Relaxed structures: Ag9In4 with Cu on 7 of 36 Ag sites and Pb on 3 of 16 In sites

The cell and atoms relaxed within their starting symmetry. The learned potential PET-MAD chose the sites of any additives.

The crystal (Ag29Cu7In13Pb3), relaxed in r2SCAN:
52
Lattice="9.9008 0.0141 -0.0017 0.0139 9.8222 0.0513 -0.0014 0.0514 9.8274" pbc="T T T"
Ag 9.784 6.37 0.04
Ag 9.853 3.458 0.103
Ag 3.701 9.763 0.11
In 3.248 2.916 0.382
In 6.943 7.013 0.557
Cu 9.033 8.948 0.973
Ag 1.114 0.997 1.09
Ag 4.944 5.051 1.402
Cu 8.327 1.543 1.548
Ag 1.831 5.129 1.612
Ag 7.797 4.454 1.817
Ag 1.847 8.077 1.794
Ag 5.586 1.992 1.858
Cu 4.743 7.972 1.883
In 3.372 0.32 2.924
In 6.903 9.38 2.883
In 0.201 2.997 3.037
Pb 9.382 6.91 3.04
Ag 3.17 3.201 3.224
Cu 6.43 6.609 3.282
Ag 9.769 0.082 3.502
In 3.57 6.246 3.629
In 5.856 3.918 3.884
Ag 7.765 1.86 4.39
Ag 1.878 8.315 4.722
Ag 8.371 4.826 4.781
Ag 1.357 4.917 4.776
Ag 4.941 8.444 4.852
Ag 4.947 1.438 5.066
Ag 1.863 1.551 5.115
Ag 7.785 8.191 5.374
In 6.037 6.027 5.995
In 3.505 3.684 6.186
Cu 6.512 3.346 6.549
Ag 9.874 9.822 6.464
Ag 3.257 6.592 6.605
Pb 0.181 6.756 6.797
In 7.083 0.611 6.944
Pb 9.44 3.087 6.858
In 3.223 9.465 6.967
Ag 5.616 8.049 7.908
Ag 4.729 1.837 8.014
Ag 1.772 1.741 8.144
Ag 7.748 5.443 8.162
Ag 1.909 4.753 8.376
Ag 4.938 4.816 8.413
Cu 8.33 8.377 8.386
Ag 1.113 8.819 8.916
Cu 9.055 0.958 8.964
In 7.043 2.941 9.333
In 3.357 6.956 9.53
Ag 6.514 0.088 9.817
